Relaxed surfaces of CaVO2 (R-3m)

Miller indices refer to the conventional cell with roughly a = 3.2 Å, c = 15.7 Å. A slab's termination, or an adsorbate's site, needn't be the most stable one. Unless it was free, the lattice is the bulk crystal's, which may come from another functional.

A (10-14) slab with CO added as an adsorbate (1 C, 8 Ca, 17 O and 8 V atoms), relaxed in r2SCAN+U with the first 8 atoms held:
34
Lattice="6.3658 0 0 0 6.4388 0 0 0 21.961" pbc="T T F"
O 3.345 0.032 6.285
Ca 1.623 1.63 6.273
O 3.345 3.251 6.285
Ca 1.623 4.849 6.273
O 6.331 0.034 6.426
V 4.837 1.656 6.448
O 6.331 3.253 6.424
V 4.839 4.876 6.449
O 4.998 1.597 8.538
O 4.999 4.817 8.538
Ca 3.279 0.007 8.603
O 1.607 1.595 8.633
V 0.133 3.193 8.593
Ca 3.277 3.226 8.593
O 1.606 4.82 8.629
V 0.131 6.414 8.597
O 0.286 0.039 10.847
Ca 4.986 1.629 10.847
O 0.295 3.256 10.827
Ca 4.986 4.849 10.85
V 1.764 1.65 10.88
O 3.253 3.258 10.907
V 1.758 4.89 10.869
O 3.274 0.034 10.97
O 1.924 1.589 13.046
V 3.399 3.203 12.989
O 1.92 4.851 13.031
O 4.88 1.65 13.109
O 4.878 4.78 13.109
V 3.401 6.429 13.079
Ca 0.269 3.225 13.18
Ca 0.222 0.007 13.276
C 4.58 6.427 15.122
O 3.447 6.416 15.392

A (10-14) slab with CO added as an adsorbate (1 C, 8 Ca, 17 O and 8 V atoms), relaxed in r2SCAN+U with the first 8 atoms held:
34
Lattice="6.3658 0 0 0 6.4388 0 0 0 21.961" pbc="T T F"
O 3.345 0.032 6.285
Ca 1.623 1.63 6.273
O 3.345 3.251 6.285
Ca 1.623 4.849 6.273
O 6.331 0.034 6.426
V 4.837 1.656 6.448
O 6.331 3.253 6.424
V 4.839 4.876 6.449
O 5.004 1.589 8.54
O 5.005 4.81 8.54
Ca 3.286 0.001 8.604
O 1.616 1.593 8.624
V 0.137 3.187 8.599
Ca 3.287 3.221 8.592
O 1.614 4.816 8.621
V 0.136 6.407 8.601
O 0.292 0.029 10.838
O 0.295 3.244 10.827
V 1.774 1.647 10.862
Ca 4.981 1.619 10.856
O 3.262 3.251 10.911
Ca 4.982 4.843 10.854
V 1.767 4.878 10.852
O 3.282 0.024 10.978
O 1.919 1.593 13.011
V 3.416 3.197 13.002
O 1.916 4.823 12.999
O 4.899 1.606 13.131
O 4.898 4.818 13.125
V 3.368 6.428 13.146
Ca 0.243 0 13.207
Ca 0.259 3.22 13.178
C 3.367 6.372 15.167
O 3.377 6.29 16.313

A (10-14) slab with H2O added as an adsorbate (8 Ca, 2 H, 17 O and 8 V atoms), relaxed in r2SCAN+U with the first 8 atoms held:
35
Lattice="6.3658 0 0 0 6.4388 0 0 0 21.961" pbc="T T F"
O 3.345 0.032 6.285
Ca 1.623 1.63 6.273
O 3.345 3.251 6.285
Ca 1.623 4.849 6.273
O 6.331 0.034 6.426
V 4.837 1.656 6.448
O 6.331 3.253 6.424
V 4.839 4.876 6.449
O 4.999 1.597 8.547
O 4.998 4.815 8.55
Ca 3.28 0.006 8.592
O 1.604 1.597 8.625
V 0.127 3.192 8.596
Ca 3.282 3.225 8.592
O 1.604 4.815 8.624
V 0.128 6.411 8.595
O 0.284 0.036 10.831
O 0.278 3.257 10.835
O 3.258 0.038 10.9
Ca 4.972 1.622 10.873
V 1.76 1.666 10.852
O 3.263 3.258 10.912
V 1.762 4.879 10.853
Ca 4.97 4.851 10.876
O 1.928 1.613 13.014
V 3.409 3.188 13.005
O 1.927 4.808 13.009
V 3.382 6.424 13.028
Ca 0.309 0 13.17
O 4.92 1.603 13.206
Ca 0.281 3.215 13.19
O 4.919 4.81 13.225
H 4.373 5.544 14.807
H 4.345 0.627 15.12
O 3.817 6.255 15.22

A (10-14) slab with H2O added as an adsorbate (8 Ca, 2 H, 17 O and 8 V atoms), relaxed in r2SCAN+U with the first 8 atoms held:
35
Lattice="6.3658 0 0 0 6.4388 0 0 0 21.961" pbc="T T F"
O 3.345 0.032 6.285
Ca 1.623 1.63 6.273
O 3.345 3.251 6.285
Ca 1.623 4.849 6.273
O 6.331 0.034 6.426
V 4.837 1.656 6.448
O 6.331 3.253 6.424
V 4.839 4.876 6.449
O 5.001 1.597 8.549
O 4.999 4.817 8.544
Ca 3.28 0.009 8.595
O 1.602 1.598 8.634
V 0.128 3.191 8.596
Ca 3.281 3.224 8.593
O 1.601 4.816 8.61
V 0.13 6.414 8.597
Ca 4.995 4.849 10.838
V 1.757 4.884 10.845
O 0.283 0.035 10.852
O 3.263 0.044 10.906
Ca 5.004 1.628 10.89
V 1.743 1.666 10.859
O 0.281 3.262 10.852
O 3.267 3.256 10.899
O 1.929 4.815 12.945
V 3.333 0.044 12.984
V 3.333 3.127 12.973
O 1.883 1.6 13.069
O 4.744 4.811 13.129
O 4.869 1.596 13.195
Ca 0.304 6.424 13.346
Ca 0.301 3.227 13.354
H 5.077 4.823 14.09
O 6.241 4.832 15.08
H 6.071 4.838 16.022

A (10-14) slab with H2O added as an adsorbate (8 Ca, 2 H, 17 O and 8 V atoms), relaxed in r2SCAN+U with the first 8 atoms held:
35
Lattice="6.3658 0 0 0 6.4388 0 0 0 21.961" pbc="T T F"
O 3.345 0.032 6.285
Ca 1.623 1.63 6.273
O 3.345 3.251 6.285
Ca 1.623 4.849 6.273
O 6.331 0.034 6.426
V 4.837 1.656 6.448
O 6.331 3.253 6.424
V 4.839 4.876 6.449
O 5.001 1.595 8.544
O 5.003 4.813 8.549
Ca 3.285 0.003 8.594
O 1.604 1.598 8.605
V 0.132 3.193 8.602
Ca 3.284 3.227 8.595
O 1.605 4.819 8.629
V 0.13 6.41 8.602
Ca 4.996 1.624 10.837
V 1.76 1.66 10.837
O 0.283 0.034 10.856
O 3.27 0.031 10.902
O 0.283 3.245 10.855
O 3.267 3.259 10.907
Ca 5.006 4.843 10.89
V 1.746 4.878 10.851
O 1.934 1.59 12.938
V 3.34 3.258 12.985
V 3.333 6.338 12.978
O 4.75 1.584 13.129
O 1.885 4.809 13.065
O 4.873 4.815 13.195
Ca 0.305 3.2 13.349
Ca 0.31 0.005 13.353
H 5.071 1.591 14.091
O 6.242 1.604 15.08
H 6.101 1.602 16.025

A (10-14) slab (8 Ca, 16 O and 8 V atoms), relaxed in r2SCAN+U with the first 8 atoms held:
32
Lattice="6.3658 0 0 0 6.4388 0 0 0 21.961" pbc="T T F"
O 3.345 0.032 6.285
Ca 1.623 1.63 6.273
O 3.345 3.251 6.285
Ca 1.623 4.849 6.273
O 6.331 0.034 6.426
V 4.837 1.656 6.448
O 6.331 3.253 6.424
V 4.839 4.876 6.449
O 5 1.595 8.545
O 5 4.814 8.545
Ca 3.283 0.006 8.594
O 1.607 1.6 8.627
V 0.13 3.192 8.601
Ca 3.283 3.225 8.594
O 1.607 4.819 8.627
V 0.13 6.412 8.601
O 0.286 0.034 10.833
O 0.286 3.254 10.833
O 3.258 0.039 10.914
Ca 4.976 1.627 10.867
V 1.763 1.661 10.858
O 3.258 3.258 10.915
Ca 4.976 4.847 10.867
V 1.763 4.881 10.858
O 1.929 1.599 13.037
V 3.422 3.196 13.011
O 1.928 4.819 13.037
V 3.421 6.415 13.011
Ca 0.271 0.003 13.185
O 4.913 1.602 13.174
Ca 0.272 3.222 13.185
O 4.912 4.822 13.174
